Relaxed structures: C2221 Y3TaO7(100) on I-42d CuAlS2(110)

1 cell of Y3TaO7(100) on 2 of CuAlS2(110), with [001] along [1-10]; the film is strained by +0.5% and −0.2% in the plane and −0.2% along its normal. The learned potential PET-MAD placed the film on the substrate, for up to three pairs of terminations. DFT then relaxed up to 6 Å on each side of the interface, with the rest of the substrate held and the rest of the film rigid, and the same atoms of each slab alone.

The interface (20 Al, 20 Cu, 70 O, 40 S, 10 Ta and 30 Y atoms), relaxed in r2SCAN+rVV10:
190
Lattice="4.3384 6.0726 0 -8.5 6.0726 0 0 0 51.2" pbc="T T F"
S -7.418 5.329 6.772
S -0.998 5.329 6.772
S -3.199 2.352 7.145
S -5.279 8.424 7.145
Al -1.331 3.421 7.694
Cu -5.635 6.247 7.683
Cu 0.784 6.247 7.683
Al -3.411 9.493 7.694
Cu -1.886 5.835 8.793
Cu -3.966 11.908 8.793
S 0.036 2.184 8.954
Al 2.129 3.019 8.975
S -4.165 5.283 9.045
S 2.254 5.283 9.045
S -2.045 8.257 8.954
Al 0.048 9.092 8.975
Cu -1.04 3.022 10.8
Al -5.267 6.083 10.841
Al 1.153 6.083 10.841
S -5.289 8.342 10.84
S 1.13 8.342 10.84
Cu -3.121 9.095 10.8
S -7.402 5.323 10.869
S -0.983 5.323 10.869
Al 0 0 12.713
S 0.008 2.257 12.737
Cu -4.25 3.036 12.713
Cu 2.169 3.036 12.713
S -4.214 5.333 12.688
S 2.205 5.333 12.688
Al -2.081 6.073 12.713
S -2.073 8.33 12.737
S -3.173 2.297 14.603
Al -1.04 3.036 14.579
S -1.033 5.293 14.554
Cu -5.29 6.073 14.579
Cu 1.129 6.073 14.579
S -5.254 8.37 14.603
Al -3.121 9.109 14.579
S -3.114 11.366 14.554
Cu 0 0 16.444
S 0.036 2.297 16.42
Al -4.25 3.036 16.444
Al 2.169 3.036 16.444
Cu -2.081 6.073 16.444
S -2.045 8.37 16.42
S -4.242 5.293 16.469
S 2.177 5.293 16.469
Cu -1.04 3.036 18.31
S -7.423 5.333 18.335
S -1.004 5.333 18.335
Al -5.29 6.073 18.31
Al 1.129 6.073 18.31
S -5.283 8.33 18.285
S 1.136 8.33 18.285
Cu -3.121 9.109 18.31
S -4.168 5.269 20.098
S -2.005 8.324 20.127
Al 0.012 0.019 20.169
S -0.029 2.274 20.209
Cu 2.143 3.037 20.249
S 2.215 5.351 20.167
Al -2.06 6.068 20.175
Cu 0.184 9.031 20.314
Cu -5.258 5.999 21.948
S -0.953 5.238 21.963
S -7.431 5.322 21.993
S -5.14 8.301 22.031
Al -3.012 9.14 21.954
Al -1.163 2.967 22.082
Cu 1.277 5.917 22.247
S 1.095 8.266 22.302
Al 1.78 3.47 23.001
Cu -2.316 6.281 23.357
Cu -0.096 0.109 23.718
S -4.23 5.345 23.837
S -2.039 8.43 23.822
S 0.05 2.389 23.854
Al -4.247 3.168 24.211
S 2.215 5.198 24.214
O -8.065 5.928 25.639
Y -3.92 9.796 25.667
O -3.828 2.988 25.891
Y -5.885 6.259 25.867
O -3.878 7.597 26.221
O -1.945 10.188 26.311
Ta -0.513 9.534 27.449
O -4.4 5.412 27.507
Y 3.681 6.531 27.536
O -6.609 7.396 27.466
O -1.308 7.758 27.542
O 1.593 5.799 27.557
O -4.78 10.149 27.58
Ta -2.938 6.732 27.674
O -0.53 2.599 27.781
Y 1.458 3.549 27.903
O -1.799 5.405 28.437
O -3.749 2.894 28.934
Y 0.256 6.609 29.028
O -1.725 10.189 29.075
O -3.668 7.436 29.216
Y -5.888 6.461 29.317
Y -1.61 3.391 29.456
Y -3.914 9.777 29.576
O -8.065 6.064 29.737
O 0.499 4.496 29.79
O -6.101 8.689 29.824
O 2.271 7.121 29.98
Y -0.618 9.587 31.043
O -2.693 4.283 31.197
O -0.635 7.281 31.172
O -0.181 2.425 31.258
Ta 1.442 3.577 31.294
O 3.12 4.67 31.268
O -5.026 5.835 31.291
Ta 3.565 6.616 31.267
O -2.869 8.973 31.296
Y -2.822 6.613 31.436
O 0.524 4.573 32.662
O -6.17 8.643 32.666
O -8.082 6.024 32.794
O 2.437 7.196 32.789
Y -1.61 3.513 33.003
Y -4.032 9.703 33.005
Y -5.918 6.476 33.257
Y 0.276 6.74 33.252
O -1.884 5.708 33.469
O -3.76 7.51 33.472
O -3.733 3.049 33.606
O -1.909 10.162 33.605
Y -0.739 0.538 34.813
O -0.758 2.837 34.99
Ta -4.989 3.571 34.981
O -4.479 5.498 34.986
O 1.34 5.915 34.989
Ta -2.82 6.606 34.992
O -6.986 7.302 34.99
O -1.164 7.716 34.99
O -4.886 10.382 34.988
Y 1.428 3.577 35.153
O -1.919 5.607 36.383
O -3.726 7.61 36.379
O -3.832 2.987 36.511
O -1.813 10.232 36.506
Y -5.86 6.549 36.72
Y 0.218 6.667 36.722
Y -1.667 3.44 36.974
Y -3.974 9.776 36.969
O 0.491 4.474 37.19
O -6.134 8.745 37.186
O -7.984 6.086 37.323
O 2.341 7.126 37.322
Y -4.989 3.574 38.531
Ta -0.739 0.534 38.698
O -0.229 2.462 38.703
Ta 1.43 3.57 38.709
O -2.736 4.266 38.707
O 3.086 4.68 38.707
O -5.008 5.873 38.707
O -0.636 7.346 38.705
O -2.91 8.951 38.706
Y -2.77 6.612 38.904
O 0.53 4.658 39.995
O -8.04 6.003 40.177
O 2.409 7.207 40.187
O -6.213 8.705 40.255
Y -4.029 9.622 40.396
Y -1.561 3.557 40.536
Y -5.841 6.499 40.67
O -1.79 5.785 40.833
Y 0.337 6.702 40.923
O -3.785 7.475 40.886
O -1.781 10.123 40.864
O -3.58 3.012 41.484
Y -0.708 0.52 42.034
O -0.429 2.687 42.153
O -4.524 5.506 42.397
O 1.57 5.722 42.44
Ta -0.805 9.663 42.355
O -4.58 10.315 42.436
Y 1.531 3.496 42.518
Ta -2.675 6.375 42.5
O -1.265 7.802 42.545
O -6.97 6.921 42.583
O -2.023 5.032 43.422
O -3.601 7.396 43.964
O -1.767 10.271 44.025
Y -5.642 6.549 44.098
Y -3.915 9.449 44.204
O -5.942 8.757 44.438

The strained slab of C2221 Y3TaO7(100) alone (70 O, 10 Ta and 30 Y atoms), relaxed in r2SCAN+rVV10:
110
Lattice="4.3384 6.0726 0 -8.5 6.0726 0 0 0 32" pbc="T T F"
O -8.013 5.804 6.555
Y -3.673 9.742 6.784
Y -5.824 6.24 6.893
O -3.765 7.439 6.963
O -1.63 10.112 7.011
O -3.221 3.297 7.594
O -6.595 7.375 8.407
O -1.28 7.785 8.441
Y -0.601 0.436 8.477
Ta -4.718 3.494 8.5
O 1.649 5.748 8.549
O -4.488 5.524 8.601
Ta -2.88 6.721 8.627
O -4.684 10.082 8.563
O -0.457 2.553 8.826
Y 1.489 3.528 8.964
O -1.79 5.423 9.421
Y 0.274 6.605 10.049
O -3.609 7.491 10.137
O -1.768 10.255 10.109
O -3.871 2.856 10.167
Y -5.861 6.455 10.33
Y -1.678 3.362 10.406
Y -3.881 9.796 10.614
O -8.071 6.087 10.724
O 0.499 4.491 10.798
O -6.084 8.688 10.828
O 2.267 7.109 10.986
Y -0.625 9.576 12.071
O -2.65 4.296 12.194
O -0.64 7.242 12.199
O -0.176 2.421 12.261
Ta 1.439 3.576 12.308
O 3.124 4.67 12.278
O -5.006 5.85 12.295
Ta 3.571 6.619 12.269
O -2.866 8.951 12.314
Y -2.815 6.609 12.444
O 0.531 4.569 13.67
O -6.163 8.639 13.674
O -8.075 6.019 13.802
O 2.444 7.191 13.797
Y -1.603 3.508 14.011
Y -4.026 9.699 14.012
Y -5.911 6.472 14.265
Y 0.282 6.735 14.26
O -1.877 5.704 14.477
O -3.753 7.506 14.48
O -3.727 3.045 14.614
O -1.903 10.158 14.613
Y -0.732 0.534 15.821
O -0.751 2.833 15.998
Ta -4.982 3.566 15.988
O -4.472 5.494 15.993
O 1.347 5.911 15.996
Ta -2.814 6.602 16
O -6.98 7.298 15.997
O -1.157 7.712 15.998
O -4.88 10.378 15.996
Y 1.435 3.573 16.161
O -1.913 5.603 17.391
O -3.719 7.605 17.387
O -3.825 2.983 17.519
O -1.806 10.228 17.514
Y -5.854 6.545 17.728
Y 0.224 6.663 17.73
Y -1.661 3.436 17.982
Y -3.968 9.772 17.977
O 0.497 4.469 18.197
O -6.127 8.74 18.194
O -7.977 6.082 18.331
O 2.347 7.122 18.33
Y -4.982 3.57 19.538
Ta -0.732 0.53 19.706
O -0.222 2.458 19.711
Ta 1.437 3.566 19.717
O -2.73 4.262 19.715
O 3.093 4.676 19.715
O -5.001 5.869 19.715
O -0.63 7.342 19.713
O -2.903 8.947 19.713
Y -2.763 6.608 19.912
O 0.536 4.654 21.003
O -8.033 5.999 21.185
O 2.415 7.202 21.195
O -6.207 8.701 21.262
Y -4.022 9.618 21.404
Y -1.554 3.553 21.544
Y -5.834 6.495 21.677
O -1.784 5.781 21.841
Y 0.344 6.698 21.931
O -3.778 7.471 21.894
O -1.774 10.119 21.872
O -3.574 3.008 22.492
Y -0.701 0.516 23.041
O -0.422 2.682 23.16
O -4.517 5.502 23.404
O 1.577 5.718 23.448
Ta -0.799 9.659 23.363
O -4.573 10.31 23.443
Y 1.537 3.492 23.526
Ta -2.668 6.37 23.507
O -6.963 6.916 23.591
O -1.258 7.798 23.552
O -2.016 5.028 24.43
O -3.594 7.392 24.971
O -1.761 10.267 25.032
Y -5.635 6.544 25.106
Y -3.908 9.445 25.212
O -5.935 8.752 25.446

The interface (20 Al, 20 Cu, 70 O, 40 S, 10 Ta and 30 Y atoms), relaxed in r2SCAN+rVV10:
190
Lattice="4.3384 6.0726 0 -8.5 6.0726 0 0 0 50.4" pbc="T T F"
S -7.418 5.329 6.641
S -0.998 5.329 6.641
S -3.199 2.352 7.014
S -5.279 8.424 7.014
Al -1.331 3.421 7.563
Cu -5.635 6.247 7.552
Cu 0.784 6.247 7.552
Al -3.411 9.493 7.563
Cu -1.886 5.835 8.662
Cu -3.966 11.908 8.662
S 0.036 2.184 8.823
Al 2.129 3.019 8.844
S -2.045 8.257 8.823
Al 0.048 9.092 8.844
S -4.165 5.283 8.914
S 2.254 5.283 8.914
Cu -1.04 3.022 10.669
S -7.402 5.323 10.738
S -0.983 5.323 10.738
Al -5.267 6.083 10.71
Al 1.153 6.083 10.71
S -5.289 8.342 10.709
S 1.13 8.342 10.709
Cu -3.121 9.095 10.669
Al 0 0 12.582
S 0.008 2.257 12.606
Cu -4.25 3.036 12.582
Cu 2.169 3.036 12.582
S -4.214 5.333 12.557
S 2.205 5.333 12.557
Al -2.081 6.073 12.582
S -2.073 8.33 12.606
Al -1.04 3.036 14.447
S -1.033 5.293 14.423
Cu -5.29 6.073 14.447
Cu 1.129 6.073 14.447
Al -3.121 9.109 14.447
S -3.114 11.366 14.423
S -3.173 2.297 14.472
S -5.254 8.37 14.472
Cu 0 0 16.313
S 0.036 2.297 16.289
Al -4.25 3.036 16.313
Al 2.169 3.036 16.313
S -4.242 5.293 16.338
S 2.177 5.293 16.338
Cu -2.081 6.073 16.313
S -2.045 8.37 16.289
Cu -1.04 3.036 18.179
S -7.423 5.333 18.204
S -1.004 5.333 18.204
Al -5.29 6.073 18.179
Al 1.129 6.073 18.179
S -5.283 8.33 18.154
S 1.136 8.33 18.154
Cu -3.121 9.109 18.179
S -4.228 5.338 20.039
S 2.252 5.285 19.971
Al -2.101 6.083 20.004
S -2.095 8.329 20.042
Cu 0.04 9.12 20.017
S 0.056 2.266 20.053
Al -8.463 6.077 20.08
Cu -6.203 9.032 20.206
S -1.071 5.289 21.849
Cu 1.081 6.012 21.785
Al -3.292 9.03 21.831
Al -1.072 3.002 21.862
S 1.112 8.322 21.871
S -3.03 11.304 21.913
S -5.299 8.259 22.15
Cu -5.112 5.964 22.155
Al -4.573 3.622 22.978
Cu -2.516 6.221 23.279
S 2.209 5.171 23.527
Cu -8.46 6.053 23.704
S -1.985 8.428 23.722
S -0.41 2.198 23.771
S -4.277 5.358 24.248
Al 1.255 3.429 24.506
Y 0.426 6.411 25.328
Y -4.114 9.624 25.445
O -6.132 8.674 25.594
O -3.754 11.762 25.684
O 0.513 4.366 25.871
O 2.171 6.862 26.255
O -2.957 8.759 26.975
O -0.639 7.109 27.118
O -2.784 4.029 27.16
Ta 3.712 6.338 27.18
O 0.07 2.057 27.301
O -5.318 10.456 27.289
Ta 1.513 3.31 27.352
O -4.939 5.581 27.451
Y -2.85 6.24 27.5
Y -0.537 9.501 27.5
O 0.543 4.332 28.604
Y -1.55 3.196 28.747
O -8.007 5.724 28.747
O 2.554 6.944 28.818
O -6.067 8.462 28.757
Y -3.958 9.488 28.93
Y 0.375 6.489 29.15
Y -5.893 6.267 29.218
O -1.838 5.411 29.403
O -3.646 7.307 29.42
O -3.716 2.788 29.465
O -1.81 9.866 29.489
Y 3.638 6.384 30.751
O -0.723 2.629 30.884
O -4.415 5.232 30.901
O 1.364 5.667 30.904
Ta -2.744 6.343 30.921
O -1.094 7.464 30.907
Ta -0.581 9.383 30.942
O -4.811 10.128 30.924
O -6.964 7.045 30.968
Y 1.493 3.304 31.077
O -1.853 5.345 32.303
O -3.659 7.347 32.307
O -3.766 2.722 32.43
O -1.747 9.967 32.435
Y -5.796 6.287 32.646
Y 0.281 6.405 32.644
Y -1.605 3.178 32.893
Y -3.911 9.514 32.898
O 0.555 4.21 33.11
O -6.069 8.481 33.114
O -7.92 5.828 33.247
O 2.405 6.869 33.247
Y -0.59 9.38 34.455
O -0.165 2.202 34.631
Ta 1.491 3.312 34.633
O -2.669 4.003 34.63
O 3.15 4.419 34.627
O -4.942 5.608 34.629
Ta 3.66 6.347 34.622
O -0.571 7.081 34.631
O -2.843 8.688 34.631
Y -2.757 6.341 34.794
O 0.591 4.311 36.024
O -6.103 8.381 36.02
O -8.016 5.759 36.147
O 2.503 6.931 36.153
Y -1.546 3.251 36.363
Y -3.969 9.442 36.361
Y -5.854 6.215 36.61
Y 0.339 6.478 36.615
O -1.819 5.444 36.831
O -3.695 7.246 36.828
O -3.67 2.792 36.964
O -1.845 9.905 36.964
Y 3.66 6.343 38.172
O -0.693 2.572 38.346
O -4.415 5.238 38.348
O 1.408 5.652 38.348
O -6.919 7.039 38.347
O -1.1 7.456 38.344
Ta -0.59 9.384 38.339
O -4.821 10.117 38.348
Ta -2.759 6.348 38.35
Y 1.53 3.318 38.568
O -1.923 5.333 39.782
O -3.635 7.351 39.782
O -3.732 2.782 39.857
O -1.779 9.943 39.853
Y -5.92 6.312 40.098
Y 0.434 6.398 40.128
Y -1.543 3.138 40.31
O 0.533 4.207 40.543
Y -3.981 9.576 40.535
O 2.52 6.94 40.555
O -6.074 8.493 40.574
O -7.93 5.78 40.742
Y -2.698 6.46 41.69
Y -0.674 9.27 41.708
O -0.658 7.102 41.849
O -0.191 2.233 42.009
O 2.97 4.553 42.014
O -4.926 5.608 42.117
O -2.792 8.651 42.141
Ta 1.449 3.406 42.174
Ta 3.568 6.367 42.18
O -2.667 4.011 42.331
O -6.156 8.284 43.382
O 0.419 4.252 43.498
O -7.95 5.926 43.535
O 2.39 7.115 43.47
Y -1.382 3.082 43.659
Y -6.003 6.326 43.769

The strained slab of C2221 Y3TaO7(100) alone (70 O, 10 Ta and 30 Y atoms), relaxed in r2SCAN+rVV10:
110
Lattice="4.3384 6.0726 0 -8.5 6.0726 0 0 0 32" pbc="T T F"
O 1.484 3.837 6.905
Y -4.484 9.654 7.026
O -4.022 11.72 7.068
Y -0.036 5.369 7.502
O 1.83 6.582 7.713
O -5.559 7.889 7.984
O -2 4.594 8.119
O -2.948 8.886 8.328
Ta 3.465 6.315 8.531
O -0.133 2.073 8.557
Ta 1.574 2.94 8.614
O -0.759 7.135 8.684
O 3.104 4.346 8.843
Y -2.938 6.418 8.928
O -4.799 5.324 8.986
Y -0.891 9.355 9.006
O 0.455 4.496 9.462
Y -1.531 3.313 10.071
O -8.064 5.782 10.111
O 2.515 7.064 10.252
Y -4.09 9.549 10.432
Y -5.961 6.343 10.548
O -6.309 8.62 10.455
Y 0.397 6.519 10.559
O -3.759 2.88 10.778
O -1.916 5.409 10.817
O -3.721 7.368 10.861
O -1.92 9.826 10.969
Y 3.654 6.433 12.116
O -0.714 2.712 12.222
O -4.426 5.241 12.304
O 1.318 5.607 12.273
Ta -2.749 6.351 12.336
O -1.082 7.466 12.296
O -6.982 6.96 12.384
Ta -0.582 9.41 12.352
O -4.812 10.204 12.389
Y 1.491 3.304 12.492
O -1.855 5.345 13.718
O -3.661 7.347 13.722
O -3.768 2.722 13.845
O -1.749 9.967 13.85
Y -5.799 6.287 14.061
Y 0.279 6.405 14.059
Y -1.607 3.178 14.308
Y -3.914 9.514 14.313
O 0.553 4.21 14.525
O -6.072 8.48 14.528
O -7.922 5.828 14.662
O 2.403 6.868 14.662
Y -0.592 9.38 15.87
O -0.167 2.202 16.046
Ta 1.489 3.312 16.048
O -2.671 4.003 16.045
O 3.148 4.419 16.042
O -4.945 5.608 16.044
Ta 3.658 6.347 16.037
O -0.573 7.081 16.046
O -2.845 8.688 16.046
Y -2.759 6.341 16.209
O 0.589 4.311 17.439
O -6.105 8.381 17.435
O -8.018 5.759 17.562
O 2.501 6.931 17.567
Y -1.549 3.251 17.778
Y -3.971 9.441 17.776
Y -5.857 6.215 18.025
Y 0.336 6.478 18.03
O -1.821 5.444 18.245
O -3.697 7.246 18.242
O -3.672 2.792 18.378
O -1.847 9.905 18.379
Y 3.658 6.343 19.587
O -0.695 2.572 19.761
O -4.417 5.238 19.763
O 1.405 5.652 19.763
Ta -2.761 6.348 19.765
O -6.921 7.039 19.762
O -1.102 7.456 19.759
Ta -0.592 9.384 19.754
O -4.823 10.117 19.763
Y 1.528 3.318 19.983
O -1.925 5.332 21.197
O -3.637 7.35 21.197
O -3.735 2.782 21.272
O -1.782 9.943 21.268
Y -5.923 6.311 21.513
Y 0.432 6.398 21.542
Y -1.545 3.137 21.725
Y -3.983 9.576 21.95
O 0.531 4.207 21.958
O 2.518 6.94 21.97
O -6.076 8.493 21.989
O -7.933 5.78 22.157
Y -2.701 6.46 23.105
Y -0.676 9.27 23.123
O -0.66 7.102 23.264
O -0.193 2.232 23.424
O 2.968 4.553 23.429
O -4.928 5.608 23.532
Ta 1.447 3.406 23.589
Ta 3.565 6.367 23.595
O -2.794 8.651 23.556
O -2.669 4.011 23.746
O -6.158 8.284 24.797
O 0.417 4.252 24.913
O -7.952 5.926 24.95
O 2.388 7.115 24.885
Y -1.384 3.082 25.074
Y -6.006 6.325 25.184
